Relaxed surfaces of Zr4Cu3 (I4/mmm)

Miller indices refer to the conventional cell with roughly a = 3.3 Å, c = 24.5 Å. A slab's termination, or an adsorbate's site, needn't be the most stable one. Unless it was free, the lattice is the bulk crystal's, which may come from another functional.

A (107) slab (12 Cu and 16 Zr atoms), relaxed in r2SCAN with the first 14 atoms held:
28
Lattice="3.2479 0 0 -1.6239 16.5796 0 0 0 22.6136" pbc="T T F"
Cu 1.624 10.269 9.94
Zr 0 12.557 9.864
Cu 1.624 0.991 10.125
Zr 0 3.352 10.117
Zr 1.624 15.21 10.132
Cu 0 8.293 10.309
Zr 1.624 6.005 10.385
Zr 0 10.331 12.229
Cu 1.624 8.042 12.304
Zr 0 1.125 12.482
Zr 1.624 12.983 12.496
Cu 0 15.344 12.489
Zr 1.624 3.778 12.749
Cu 0 6.066 12.674
Zr 0 14.759 7.579
Cu 1.624 12.327 7.675
Zr 0 0.854 7.823
Zr 0 5.582 7.83
Cu 1.624 3.214 7.951
Zr 1.624 8.259 8.014
Cu 0 10.48 8.02
Cu 1.624 5.855 14.594
Zr 0 8.077 14.6
Cu 0 13.122 14.663
Zr 1.624 10.753 14.784
Zr 1.624 15.481 14.791
Cu 0 4.008 14.939
Zr 1.624 1.576 15.034

A (107) slab (12 Cu and 16 Zr atoms), relaxed in r2SCAN with the first 14 atoms held:
28
Lattice="3.2479 0 0 -1.6239 16.5796 0 0 0 22.6136" pbc="T T F"
Zr 0 14.759 6.329
Cu 1.624 12.327 6.425
Zr 0 0.854 6.573
Zr 0 5.582 6.58
Cu 1.624 3.214 6.701
Zr 1.624 8.259 6.764
Cu 0 10.48 6.77
Zr 0 12.557 8.614
Cu 1.624 10.269 8.69
Cu 1.624 0.991 8.875
Zr 0 3.352 8.867
Zr 1.624 15.21 8.882
Zr 1.624 6.005 9.135
Cu 0 8.293 9.059
Zr 0 10.277 10.985
Cu 1.624 8 11.123
Zr 0 0.98 11.173
Zr 1.624 12.925 11.187
Cu 0 6.009 11.398
Cu 0 15.25 11.415
Zr 1.624 3.643 11.498
Cu 1.624 5.793 13.304
Zr 0 8.016 13.377
Cu 0 13.063 13.365
Zr 1.624 10.711 13.531
Zr 1.624 15.381 13.632
Zr 1.624 1.469 13.732
Cu 0 3.945 13.684

A (107) slab with H added as an adsorbate (24 Cu, 1 H and 32 Zr atoms), relaxed in r2SCAN with the first 28 atoms held:
57
Lattice="6.4958 0 0 -1.6239 16.5796 0 0 0 22.6136" pbc="T T F"
Zr 0 14.759 6.329
Zr 3.248 14.759 6.329
Cu 1.624 12.327 6.425
Cu 4.872 12.327 6.425
Zr 0 0.854 6.573
Zr 3.248 0.854 6.573
Zr 0 5.582 6.58
Zr 3.248 5.582 6.58
Cu 1.624 3.214 6.701
Cu 4.872 3.214 6.701
Zr 1.624 8.259 6.764
Zr 4.872 8.259 6.764
Cu 0 10.48 6.77
Cu 3.248 10.48 6.77
Zr 0 12.557 8.614
Zr 3.248 12.557 8.614
Cu 1.624 10.269 8.69
Cu 4.872 10.269 8.69
Cu 1.624 0.991 8.875
Cu 4.872 0.991 8.875
Zr 0 3.352 8.867
Zr 3.248 3.352 8.867
Zr 1.624 15.21 8.882
Zr 4.872 15.21 8.882
Zr 1.624 6.005 9.135
Zr 4.872 6.005 9.135
Cu 0 8.293 9.059
Cu 3.248 8.293 9.059
Zr -0.006 10.272 10.98
Zr 3.254 10.267 10.989
Cu 1.649 7.999 11.125
Cu 4.847 7.993 11.127
Zr 0 0.991 11.163
Zr 3.247 1.004 11.182
Zr 1.626 12.884 11.177
Zr 4.872 12.942 11.19
Cu 0.001 6.034 11.365
Cu 3.247 5.993 11.434
Cu 0.176 15.229 11.401
Cu 3.07 15.231 11.403
Zr 1.619 3.654 11.504
Zr 4.877 3.654 11.502
Cu 1.541 5.786 13.309
Cu 4.956 5.787 13.308
Zr -0.001 8.04 13.357
Zr 3.252 7.987 13.4
Cu 0.021 13.065 13.359
Cu 3.228 13.068 13.358
Zr 1.627 10.706 13.535
Zr 4.868 10.714 13.528
Zr 4.874 15.396 13.488
Cu -0.001 3.866 13.688
Cu 3.25 4.015 13.676
Zr 1.623 15.407 13.723
Zr 1.642 1.473 13.756
Zr 4.853 1.473 13.756
H 3.248 0.604 14.841

A (107) slab with H added as an adsorbate (24 Cu, 1 H and 32 Zr atoms), relaxed in r2SCAN with the first 28 atoms held:
57
Lattice="6.4958 0 0 -1.6239 16.5796 0 0 0 22.6136" pbc="T T F"
Zr 0 14.759 6.329
Zr 3.248 14.759 6.329
Cu 1.624 12.327 6.425
Cu 4.872 12.327 6.425
Zr 0 0.854 6.573
Zr 3.248 0.854 6.573
Zr 0 5.582 6.58
Zr 3.248 5.582 6.58
Cu 1.624 3.214 6.701
Cu 4.872 3.214 6.701
Zr 1.624 8.259 6.764
Zr 4.872 8.259 6.764
Cu 0 10.48 6.77
Cu 3.248 10.48 6.77
Zr 0 12.557 8.614
Zr 3.248 12.557 8.614
Cu 1.624 10.269 8.69
Cu 4.872 10.269 8.69
Cu 1.624 0.991 8.875
Cu 4.872 0.991 8.875
Zr 0 3.352 8.867
Zr 3.248 3.352 8.867
Zr 1.624 15.21 8.882
Zr 4.872 15.21 8.882
Zr 1.624 6.005 9.135
Zr 4.872 6.005 9.135
Cu 0 8.293 9.059
Cu 3.248 8.293 9.059
Zr 0.002 10.272 10.986
Zr 3.247 10.272 10.988
Cu 1.627 7.993 11.13
Cu 4.869 7.999 11.124
Zr 0.005 0.986 11.186
Zr 3.242 0.986 11.186
Zr 1.627 12.922 11.195
Zr 4.87 12.922 11.193
Cu -0.006 6.004 11.396
Cu 3.254 6.002 11.398
Cu 0 15.234 11.364
Cu 3.247 15.235 11.388
Zr 1.624 3.649 11.486
Zr 4.872 3.639 11.503
Cu 1.623 5.777 13.295
Cu 4.873 5.766 13.313
Cu 3.253 13.061 13.344
Zr -0.003 7.992 13.38
Zr 3.252 7.993 13.386
Cu -0.003 13.017 13.369
Zr 1.624 10.683 13.532
Zr 4.872 10.682 13.532
Zr 1.615 15.357 13.61
Zr 4.882 15.359 13.609
Zr 4.871 1.438 13.723
Cu 0.013 3.923 13.684
Cu 3.234 3.925 13.683
Zr 1.623 1.478 13.774
H 0 16.17 14.701

A (107) slab with H added as an adsorbate (24 Cu, 1 H and 32 Zr atoms), relaxed in r2SCAN with the first 28 atoms held:
57
Lattice="6.4958 0 0 -1.6239 16.5796 0 0 0 22.6136" pbc="T T F"
Zr 0 14.759 6.329
Zr 3.248 14.759 6.329
Cu 1.624 12.327 6.425
Cu 4.872 12.327 6.425
Zr 0 0.854 6.573
Zr 3.248 0.854 6.573
Zr 0 5.582 6.58
Zr 3.248 5.582 6.58
Cu 1.624 3.214 6.701
Cu 4.872 3.214 6.701
Zr 1.624 8.259 6.764
Zr 4.872 8.259 6.764
Cu 0 10.48 6.77
Cu 3.248 10.48 6.77
Zr 0 12.557 8.614
Zr 3.248 12.557 8.614
Cu 1.624 10.269 8.69
Cu 4.872 10.269 8.69
Cu 1.624 0.991 8.875
Cu 4.872 0.991 8.875
Zr 0 3.352 8.867
Zr 3.248 3.352 8.867
Zr 1.624 15.21 8.882
Zr 4.872 15.21 8.882
Zr 1.624 6.005 9.135
Zr 4.872 6.005 9.135
Cu 0 8.293 9.059
Cu 3.248 8.293 9.059
Zr -0.011 10.28 10.995
Zr 3.26 10.281 10.995
Cu 1.625 8.017 11.096
Cu 4.872 7.985 11.142
Zr 0.002 0.987 11.181
Zr 3.246 0.991 11.183
Zr 1.625 12.932 11.175
Zr 4.872 12.936 11.185
Cu 0.046 6.005 11.414
Cu 3.203 6.005 11.412
Cu 0.006 15.26 11.427
Cu 3.241 15.266 11.431
Zr 4.873 3.647 11.478
Zr 1.623 3.652 11.524
Cu 4.871 5.809 13.256
Cu 1.628 5.724 13.394
Zr 0.037 8.022 13.37
Zr 3.213 8.022 13.369
Cu 0.001 13.068 13.36
Cu 3.247 13.069 13.359
Zr 1.624 10.751 13.524
Zr 4.873 10.732 13.552
Zr 1.622 15.367 13.647
Zr 4.874 1.436 13.73
Zr 1.621 1.45 13.742
Cu -0.068 3.902 13.667
Cu 3.318 3.898 13.666
Zr 4.874 15.369 13.653
H 1.626 7.064 14.452
